Relaxed structures from a DFT study of ZnEt2 adsorbed on bare Rh(111)

They can include metastable forms and reference structures, such as a clean host or a free molecule. Learned potentials proposed many of the starting structures, and made any amorphous part.

A slab (C4H10Rh64Zn), relaxed in r2SCAN+rVV10 with the first 32 atoms held:
79
Lattice="10.7142 0 0 -5.3571 9.2788 0 0 0 30" pbc="T T F"
Rh 0 1.546 5
Rh 2.679 1.546 5
Rh 5.357 1.546 5
Rh 8.036 1.546 5
Rh -1.339 3.866 5
Rh 1.339 3.866 5
Rh 4.018 3.866 5
Rh 6.696 3.866 5
Rh -2.679 6.186 5
Rh 0 6.186 5
Rh 2.679 6.186 5
Rh 5.357 6.186 5
Rh -4.018 8.506 5
Rh -1.339 8.506 5
Rh 1.339 8.506 5
Rh 4.018 8.506 5
Rh 1.339 0.773 7.187
Rh 4.018 0.773 7.187
Rh 6.696 0.773 7.187
Rh 9.375 0.773 7.187
Rh 0 3.093 7.187
Rh 2.679 3.093 7.187
Rh 5.357 3.093 7.187
Rh 8.036 3.093 7.187
Rh -1.339 5.413 7.187
Rh 1.339 5.413 7.187
Rh 4.018 5.413 7.187
Rh 6.696 5.413 7.187
Rh -2.679 7.732 7.187
Rh 0 7.732 7.187
Rh 2.679 7.732 7.187
Rh 5.357 7.732 7.187
Rh -1.345 2.332 9.344
Rh 1.33 2.328 9.34
Rh 4.01 2.323 9.337
Rh 6.692 2.324 9.333
Rh -2.68 4.646 9.34
Rh 2.667 4.638 9.324
Rh 5.353 4.642 9.335
Rh -0.002 4.659 9.347
Rh -1.331 6.959 9.348
Rh 4.011 6.958 9.338
Rh -2.684 9.277 9.335
Rh -0.009 9.276 9.322
Rh 2.674 9.271 9.329
Rh 5.349 9.272 9.336
Rh -4.009 6.952 9.369
Rh 1.331 6.955 9.357
Rh -0.009 1.538 11.485
Rh 8.02 1.539 11.49
Rh 2.664 1.561 11.49
Rh 5.351 1.558 11.489
Rh -1.343 3.827 11.491
Rh 1.344 3.861 11.493
Rh 4.007 3.873 11.49
Rh 6.672 3.858 11.479
Rh 2.676 6.162 11.499
Rh 5.338 6.189 11.496
Rh -4.043 8.524 11.492
Rh 1.313 8.545 11.481
Rh 4.002 8.505 11.501
Rh -1.357 8.563 11.479
Rh -2.691 6.209 11.555
Rh -0.055 6.195 11.663
C -1.264 6.066 13.39
H -2.423 6.245 13.352
H -1.385 3.873 13.649
Zn 1.712 7.126 13.568
H -0.982 6.95 13.973
C -1.077 4.791 14.194
H -0.031 4.654 14.476
H 6.704 0.518 15.012
H -0.227 9.029 14.973
H -1.692 4.8 15.102
C 1.418 7.656 15.43
C 0.739 9.024 15.488
H 0.813 6.886 15.919
H 2.389 7.674 15.931
H 5.912 0.061 16.521

A slab (C4H10Rh64Zn), relaxed in r2SCAN+rVV10 with the first 32 atoms held:
79
Lattice="10.7142 0 0 -5.3571 9.2788 0 0 0 30" pbc="T T F"
Rh 0 1.546 5
Rh 2.679 1.546 5
Rh 5.357 1.546 5
Rh 8.036 1.546 5
Rh -1.339 3.866 5
Rh 1.339 3.866 5
Rh 4.018 3.866 5
Rh 6.696 3.866 5
Rh -2.679 6.186 5
Rh 0 6.186 5
Rh 2.679 6.186 5
Rh 5.357 6.186 5
Rh -4.018 8.506 5
Rh -1.339 8.506 5
Rh 1.339 8.506 5
Rh 4.018 8.506 5
Rh 1.339 0.773 7.187
Rh 4.018 0.773 7.187
Rh 6.696 0.773 7.187
Rh 9.375 0.773 7.187
Rh 0 3.093 7.187
Rh 2.679 3.093 7.187
Rh 5.357 3.093 7.187
Rh 8.036 3.093 7.187
Rh -1.339 5.413 7.187
Rh 1.339 5.413 7.187
Rh 4.018 5.413 7.187
Rh 6.696 5.413 7.187
Rh -2.679 7.732 7.187
Rh 0 7.732 7.187
Rh 2.679 7.732 7.187
Rh 5.357 7.732 7.187
Rh 2.679 -0.001 9.338
Rh 10.709 0 9.337
Rh 4.009 2.318 9.328
Rh 6.696 2.317 9.328
Rh 9.371 2.323 9.344
Rh -2.678 4.641 9.332
Rh 2.668 4.643 9.34
Rh 5.352 4.641 9.332
Rh -4.014 6.961 9.335
Rh -1.332 6.955 9.343
Rh 1.321 6.954 9.345
Rh 4.004 6.96 9.337
Rh -0.002 9.272 9.349
Rh 2.668 9.276 9.336
Rh 1.332 2.333 9.358
Rh -0.004 4.657 9.354
Rh -0.013 1.532 11.492
Rh 2.675 1.538 11.494
Rh 8.028 1.543 11.501
Rh 5.349 1.591 11.484
Rh -1.368 3.853 11.482
Rh 1.338 3.854 11.525
Rh 4.025 3.868 11.482
Rh 6.686 3.871 11.486
Rh -2.694 6.189 11.484
Rh 2.684 6.197 11.483
Rh 5.35 6.191 11.486
Rh -4.026 8.506 11.493
Rh -1.366 8.491 11.503
Rh 1.345 8.496 11.517
Rh 4.01 8.511 11.493
Rh 0.002 6.162 11.653
Zn 5.392 0.087 13.531
H 1.213 3.855 13.581
C 0.004 5.707 13.681
H -0.966 5.25 13.905
C 1.145 4.83 14.136
H 2.117 5.325 14.067
H 0.04 6.686 14.169
H 2.831 1.108 14.77
H 4.006 2.408 14.91
H 1.008 4.495 15.175
C 4.819 0.435 15.372
C 3.687 1.46 15.354
H -0.859 8.768 15.816
H 5.684 0.795 15.936
H 3.325 1.676 16.365

A slab (C4H10Rh64Zn), relaxed in r2SCAN+rVV10 with the first 32 atoms held:
79
Lattice="10.7142 0 0 -5.3571 9.2788 0 0 0 30" pbc="T T F"
Rh 0 1.546 5
Rh 2.679 1.546 5
Rh 5.357 1.546 5
Rh 8.036 1.546 5
Rh -1.339 3.866 5
Rh 1.339 3.866 5
Rh 4.018 3.866 5
Rh 6.696 3.866 5
Rh -2.679 6.186 5
Rh 0 6.186 5
Rh 2.679 6.186 5
Rh 5.357 6.186 5
Rh -4.018 8.506 5
Rh -1.339 8.506 5
Rh 1.339 8.506 5
Rh 4.018 8.506 5
Rh 1.339 0.773 7.187
Rh 4.018 0.773 7.187
Rh 6.696 0.773 7.187
Rh 9.375 0.773 7.187
Rh 0 3.093 7.187
Rh 2.679 3.093 7.187
Rh 5.357 3.093 7.187
Rh 8.036 3.093 7.187
Rh -1.339 5.413 7.187
Rh 1.339 5.413 7.187
Rh 4.018 5.413 7.187
Rh 6.696 5.413 7.187
Rh -2.679 7.732 7.187
Rh 0 7.732 7.187
Rh 2.679 7.732 7.187
Rh 5.357 7.732 7.187
Rh -0.001 0.005 9.336
Rh 8.023 0.004 9.34
Rh -1.338 2.33 9.335
Rh 4.012 2.318 9.34
Rh 6.683 2.318 9.344
Rh -2.675 4.648 9.33
Rh -0.003 4.645 9.337
Rh 2.674 4.641 9.335
Rh 5.352 4.641 9.333
Rh -4.02 6.968 9.322
Rh 1.335 6.971 9.323
Rh 4.011 6.964 9.337
Rh -2.674 9.271 9.347
Rh -0.018 9.271 9.348
Rh 1.351 2.316 9.368
Rh -1.34 6.968 9.357
Rh -0.029 1.56 11.492
Rh 5.389 1.568 11.49
Rh 8.038 1.558 11.485
Rh -1.347 3.88 11.499
Rh 1.327 3.882 11.495
Rh 4.013 3.891 11.48
Rh 6.695 3.884 11.491
Rh -2.725 6.19 11.484
Rh 0.022 6.2 11.494
Rh 2.668 6.192 11.49
Rh 5.344 6.185 11.489
Rh -4.077 8.492 11.478
Rh 1.346 8.505 11.493
Rh 3.998 8.511 11.49
Rh 2.654 1.545 11.555
Rh -1.375 8.547 11.67
H 2.752 1.3 13.348
C 3.474 0.375 13.395
Zn -1.294 6.573 13.567
H 5.324 1.551 13.673
H -2.524 8.978 13.973
C 4.667 0.84 14.215
H -0.063 9.274 14.51
H 4.345 1.375 15.117
H 7.721 4.588 15.134
H 6.815 6.091 15.1
C -1.76 6.36 15.456
C -3.067 5.579 15.59
H -0.932 5.841 15.946
H -1.838 7.353 15.91
H 7.371 5.435 16.641

A slab (C4H10Rh64Zn), relaxed in r2SCAN+rVV10 with the first 32 atoms held:
79
Lattice="10.7142 0 0 -5.3571 9.2788 0 0 0 30" pbc="T T F"
Rh 0 1.546 5
Rh 2.679 1.546 5
Rh 5.357 1.546 5
Rh 8.036 1.546 5
Rh -1.339 3.866 5
Rh 1.339 3.866 5
Rh 4.018 3.866 5
Rh 6.696 3.866 5
Rh -2.679 6.186 5
Rh 0 6.186 5
Rh 2.679 6.186 5
Rh 5.357 6.186 5
Rh -4.018 8.506 5
Rh -1.339 8.506 5
Rh 1.339 8.506 5
Rh 4.018 8.506 5
Rh 1.339 0.773 7.187
Rh 4.018 0.773 7.187
Rh 6.696 0.773 7.187
Rh 9.375 0.773 7.187
Rh 0 3.093 7.187
Rh 2.679 3.093 7.187
Rh 5.357 3.093 7.187
Rh 8.036 3.093 7.187
Rh -1.339 5.413 7.187
Rh 1.339 5.413 7.187
Rh 4.018 5.413 7.187
Rh 6.696 5.413 7.187
Rh -2.679 7.732 7.187
Rh 0 7.732 7.187
Rh 2.679 7.732 7.187
Rh 5.357 7.732 7.187
Rh 2.676 0.002 9.336
Rh 5.35 0.01 9.347
Rh 8.027 0.004 9.338
Rh 10.707 0.003 9.338
Rh 1.334 2.323 9.338
Rh 4.014 2.325 9.341
Rh 6.693 2.335 9.344
Rh 9.365 2.32 9.327
Rh -0.01 4.639 9.343
Rh 5.364 4.636 9.345
Rh 8.029 4.639 9.348
Rh -1.347 6.95 9.338
Rh 1.336 6.956 9.32
Rh 4.013 6.957 9.335
Rh 6.689 6.959 9.325
Rh 2.685 4.632 9.367
Rh 2.65 1.539 11.482
Rh 5.349 1.504 11.496
Rh 8.042 1.54 11.488
Rh -0.011 1.555 11.49
Rh -1.372 3.844 11.506
Rh 1.317 3.867 11.502
Rh -2.715 6.198 11.5
Rh 0.004 6.195 11.502
Rh 2.654 6.203 11.489
Rh 5.342 6.239 11.477
Rh -4.025 8.517 11.489
Rh -1.358 8.495 11.497
Rh 1.331 8.496 11.483
Rh 4.004 8.517 11.49
Rh 4.003 3.894 11.554
Rh 6.649 3.87 11.612
C 5.496 3.714 13.366
H 4.369 3.982 13.385
Zn -1.349 5.442 13.545
H 5.248 1.522 13.596
H 5.908 4.569 13.916
C 5.659 2.412 14.129
H 6.708 2.205 14.342
H 5.1 2.433 15.073
C -1.347 5.307 15.498
H -1.792 3.173 15.587
H 7.506 4.204 15.757
H -0.295 5.236 15.792
H -1.733 6.251 15.893
C -2.149 4.115 16.009
H -2.086 4.026 17.099

A slab (C4H10Rh64Zn), relaxed in r2SCAN+rVV10 with the first 32 atoms held:
79
Lattice="10.7142 0 0 -5.3571 9.2788 0 0 0 30" pbc="T T F"
Rh 0 1.546 5
Rh 2.679 1.546 5
Rh 5.357 1.546 5
Rh 8.036 1.546 5
Rh -1.339 3.866 5
Rh 1.339 3.866 5
Rh 4.018 3.866 5
Rh 6.696 3.866 5
Rh -2.679 6.186 5
Rh 0 6.186 5
Rh 2.679 6.186 5
Rh 5.357 6.186 5
Rh -4.018 8.506 5
Rh -1.339 8.506 5
Rh 1.339 8.506 5
Rh 4.018 8.506 5
Rh 1.339 0.773 7.187
Rh 4.018 0.773 7.187
Rh 6.696 0.773 7.187
Rh 9.375 0.773 7.187
Rh 0 3.093 7.187
Rh 2.679 3.093 7.187
Rh 5.357 3.093 7.187
Rh 8.036 3.093 7.187
Rh -1.339 5.413 7.187
Rh 1.339 5.413 7.187
Rh 4.018 5.413 7.187
Rh 6.696 5.413 7.187
Rh -2.679 7.732 7.187
Rh 0 7.732 7.187
Rh 2.679 7.732 7.187
Rh 5.357 7.732 7.187
Rh 2.683 0 9.335
Rh 10.708 0.002 9.341
Rh 1.339 2.323 9.336
Rh 4.019 2.317 9.338
Rh 6.696 2.316 9.337
Rh 9.371 2.322 9.342
Rh -2.678 4.638 9.328
Rh -0.002 4.645 9.335
Rh 5.353 4.642 9.334
Rh -4.021 6.965 9.33
Rh -1.338 6.961 9.345
Rh 1.332 6.974 9.349
Rh 4.01 6.965 9.34
Rh 0.007 9.273 9.342
Rh 2.671 4.656 9.353
Rh 2.663 9.272 9.352
Rh 5.355 1.549 11.49
Rh 0.002 1.556 11.493
Rh 2.674 1.552 11.494
Rh 8.033 1.563 11.488
Rh -1.344 3.866 11.5
Rh 1.328 3.862 11.49
Rh 4.016 3.86 11.487
Rh 6.687 3.87 11.491
Rh -2.721 6.17 11.492
Rh -0.012 6.175 11.508
Rh 2.676 6.182 11.524
Rh 5.361 6.186 11.485
Rh -4.018 8.513 11.495
Rh -1.342 8.538 11.495
Rh 4.039 8.52 11.481
Rh 1.358 8.501 11.636
Zn -1.478 6.935 13.536
H 2.938 6.538 13.597
C 1.747 8.393 13.679
H 2.543 9.115 13.889
H 0.821 8.761 14.133
H 1.26 6.326 14.177
C 2.108 7.014 14.181
H 3.9 0.312 15.055
H -3.094 8.964 15.126
H 2.514 7.049 15.201
C -1.562 7.44 15.427
C -2.097 8.863 15.562
H -2.209 6.716 15.93
H -0.56 7.34 15.855
H -2.167 9.167 16.612

A slab (C4H10Rh64Zn), relaxed in r2SCAN+rVV10 with the first 32 atoms held:
79
Lattice="10.7142 0 0 -5.3571 9.2788 0 0 0 30" pbc="T T F"
Rh 0 1.546 5
Rh 2.679 1.546 5
Rh 5.357 1.546 5
Rh 8.036 1.546 5
Rh -1.339 3.866 5
Rh 1.339 3.866 5
Rh 4.018 3.866 5
Rh 6.696 3.866 5
Rh -2.679 6.186 5
Rh 0 6.186 5
Rh 2.679 6.186 5
Rh 5.357 6.186 5
Rh -4.018 8.506 5
Rh -1.339 8.506 5
Rh 1.339 8.506 5
Rh 4.018 8.506 5
Rh 1.339 0.773 7.187
Rh 4.018 0.773 7.187
Rh 6.696 0.773 7.187
Rh 9.375 0.773 7.187
Rh 0 3.093 7.187
Rh 2.679 3.093 7.187
Rh 5.357 3.093 7.187
Rh 8.036 3.093 7.187
Rh -1.339 5.413 7.187
Rh 1.339 5.413 7.187
Rh 4.018 5.413 7.187
Rh 6.696 5.413 7.187
Rh -2.679 7.732 7.187
Rh 0 7.732 7.187
Rh 2.679 7.732 7.187
Rh 5.357 7.732 7.187
Rh -0.002 0.004 9.337
Rh 2.676 0.008 9.328
Rh 8.032 0.006 9.323
Rh 1.339 2.325 9.338
Rh 4.025 2.316 9.345
Rh 6.682 2.314 9.344
Rh 9.368 2.325 9.336
Rh -0.008 4.645 9.321
Rh 2.685 4.638 9.343
Rh 5.356 4.639 9.34
Rh -1.342 6.97 9.345
Rh 1.328 6.969 9.335
Rh 4.013 6.962 9.337
Rh 6.695 6.96 9.339
Rh 5.354 0.006 9.351
Rh 8.017 4.638 9.371
Rh 2.657 1.548 11.487
Rh 8.077 1.527 11.479
Rh 0.002 1.553 11.49
Rh -1.328 3.875 11.488
Rh 1.318 3.88 11.484
Rh 3.965 3.898 11.497
Rh 6.709 3.862 11.548
Rh -2.684 6.201 11.505
Rh -0.006 6.178 11.501
Rh 2.66 6.209 11.495
Rh 5.351 6.213 11.484
Rh -4.02 8.509 11.488
Rh -1.359 8.547 11.509
Rh 1.354 8.528 11.499
Rh 4.016 8.507 11.487
Rh 5.369 1.587 11.605
C 5.801 2.657 13.364
H 6.577 3.519 13.378
Zn -0.022 7.731 13.545
H 4.01 3.933 13.627
H 6.357 1.884 13.907
C 4.593 3.138 14.146
H 3.902 2.319 14.351
H 4.893 3.598 15.096
C 0.129 7.789 15.497
H 7.046 0.034 15.579
H 5.414 0.671 15.771
H 0.763 6.942 15.773
H -0.867 7.6 15.907
C 0.706 9.104 16.009
H 0.828 9.093 17.098

A slab (C4H10Rh64Zn), relaxed in rev-vdW-DF2 with the first 32 atoms held:
79
Lattice="10.7806 0 0 -5.3903 9.3363 0 0 0 30.186" pbc="T T F"
Rh 0 1.556 5.031
Rh 2.696 1.556 5.031
Rh 5.39 1.556 5.031
Rh 8.086 1.556 5.031
Rh -1.347 3.89 5.031
Rh 1.347 3.89 5.031
Rh 4.043 3.89 5.031
Rh 6.737 3.89 5.031
Rh -2.696 6.224 5.031
Rh 0 6.224 5.031
Rh 2.696 6.224 5.031
Rh 5.39 6.224 5.031
Rh -4.043 8.559 5.031
Rh -1.347 8.559 5.031
Rh 1.347 8.559 5.031
Rh 4.043 8.559 5.031
Rh 1.347 0.778 7.232
Rh 4.043 0.778 7.232
Rh 6.737 0.778 7.232
Rh 9.433 0.778 7.232
Rh 0 3.112 7.232
Rh 2.696 3.112 7.232
Rh 5.39 3.112 7.232
Rh 8.086 3.112 7.232
Rh -1.347 5.447 7.232
Rh 1.347 5.447 7.232
Rh 4.043 5.447 7.232
Rh 6.738 5.447 7.232
Rh -2.696 7.78 7.232
Rh 0 7.78 7.232
Rh 2.696 7.78 7.232
Rh 5.39 7.78 7.232
Rh 2.691 0.002 9.396
Rh 5.382 0.008 9.402
Rh 8.076 0.005 9.398
Rh 10.773 0.004 9.398
Rh 1.341 2.338 9.398
Rh 4.038 2.341 9.401
Rh 9.423 2.336 9.39
Rh 6.733 2.35 9.405
Rh -0.011 4.667 9.404
Rh 2.7 4.662 9.425
Rh 5.396 4.667 9.407
Rh 8.077 4.668 9.408
Rh -1.356 6.995 9.398
Rh 1.343 7 9.383
Rh 4.037 7.002 9.394
Rh 6.731 7.003 9.386
Rh 5.375 6.277 11.548
Rh 2.67 1.55 11.555
Rh 5.381 1.514 11.557
Rh -0.012 1.564 11.563
Rh 8.088 1.551 11.561
Rh -1.381 3.873 11.58
Rh 1.327 3.89 11.574
Rh 4.03 3.914 11.622
Rh -2.729 6.235 11.572
Rh 0.003 6.232 11.572
Rh 2.672 6.242 11.561
Rh -4.051 8.569 11.561
Rh -1.366 8.551 11.569
Rh 1.339 8.551 11.555
Rh 4.029 8.57 11.562
Rh 6.689 3.893 11.684
C 5.544 3.776 13.466
H 4.406 4.016 13.476
Zn -1.349 5.484 13.657
H 5.33 1.591 13.753
H 5.943 4.663 13.989
C 5.736 2.498 14.268
H 6.798 2.308 14.473
H 5.191 2.548 15.229
C -1.353 5.446 15.633
H 8.819 3.355 15.877
H -0.3 5.309 15.924
H 7.475 4.511 15.959
H -1.661 6.452 15.958
C -2.248 4.36 16.224
H -2.191 4.349 17.327

A slab (C4H10Rh64Zn), relaxed in vdW-DF2 with the first 32 atoms held:
79
Lattice="11.1738 0 0 -5.5869 9.6768 0 0 0 31.287" pbc="T T F"
Rh 0 1.612 5.214
Rh 2.794 1.612 5.214
Rh 5.587 1.612 5.214
Rh 8.381 1.612 5.214
Rh -1.396 4.032 5.214
Rh 1.396 4.032 5.214
Rh 4.19 4.032 5.214
Rh 6.983 4.032 5.214
Rh -2.794 6.451 5.214
Rh 0 6.451 5.214
Rh 2.794 6.451 5.214
Rh 5.587 6.451 5.214
Rh -4.19 8.871 5.214
Rh -1.396 8.871 5.214
Rh 1.396 8.871 5.214
Rh 4.19 8.871 5.214
Rh 1.396 0.806 7.495
Rh 4.19 0.806 7.495
Rh 6.983 0.806 7.495
Rh 9.777 0.806 7.495
Rh 0 3.226 7.495
Rh 2.794 3.226 7.495
Rh 5.587 3.226 7.495
Rh 8.381 3.226 7.495
Rh -1.396 5.645 7.495
Rh 1.396 5.645 7.495
Rh 4.19 5.645 7.495
Rh 6.983 5.645 7.495
Rh -2.794 8.064 7.495
Rh 0 8.064 7.495
Rh 2.794 8.064 7.495
Rh 5.587 8.064 7.495
Rh 5.584 0.006 9.738
Rh 8.371 0.009 9.74
Rh 11.167 0.002 9.738
Rh 1.388 2.426 9.736
Rh 4.19 2.424 9.728
Rh 9.765 2.425 9.727
Rh -0.02 4.843 9.742
Rh 2.791 4.842 9.738
Rh -1.409 7.25 9.745
Rh 1.394 7.262 9.72
Rh 4.188 7.254 9.741
Rh 6.979 7.252 9.729
Rh -2.798 9.676 9.735
Rh 6.979 2.443 9.752
Rh 5.597 4.834 9.753
Rh 8.36 4.834 9.761
Rh -0.006 1.616 11.982
Rh 2.778 1.613 11.978
Rh 5.566 1.614 11.968
Rh 8.377 1.617 11.978
Rh -1.416 4.012 12.001
Rh 1.381 4.035 11.991
Rh 4.165 4.034 11.972
Rh -2.822 6.459 12.012
Rh 0.02 6.473 11.988
Rh 2.78 6.458 11.983
Rh 5.581 6.458 11.979
Rh -4.196 8.878 11.981
Rh -1.407 8.879 11.998
Rh 1.39 8.872 11.98
Rh 4.181 8.874 11.985
Rh 6.946 4.019 12.274
Zn -1.286 5.736 14.143
C 6.655 4.008 14.402
H 5.571 4.011 14.545
H 7.047 4.978 14.717
H 6.876 1.885 14.876
H 8.39 2.795 14.973
C 7.313 2.849 15.151
H -0.538 3.319 16.028
H 0.834 4.424 16.051
C -1.111 5.436 16.137
H 7.167 2.979 16.233
C -0.17 4.258 16.45
H -2.12 5.266 16.517
H -0.741 6.375 16.553
H -0.073 4.114 17.532
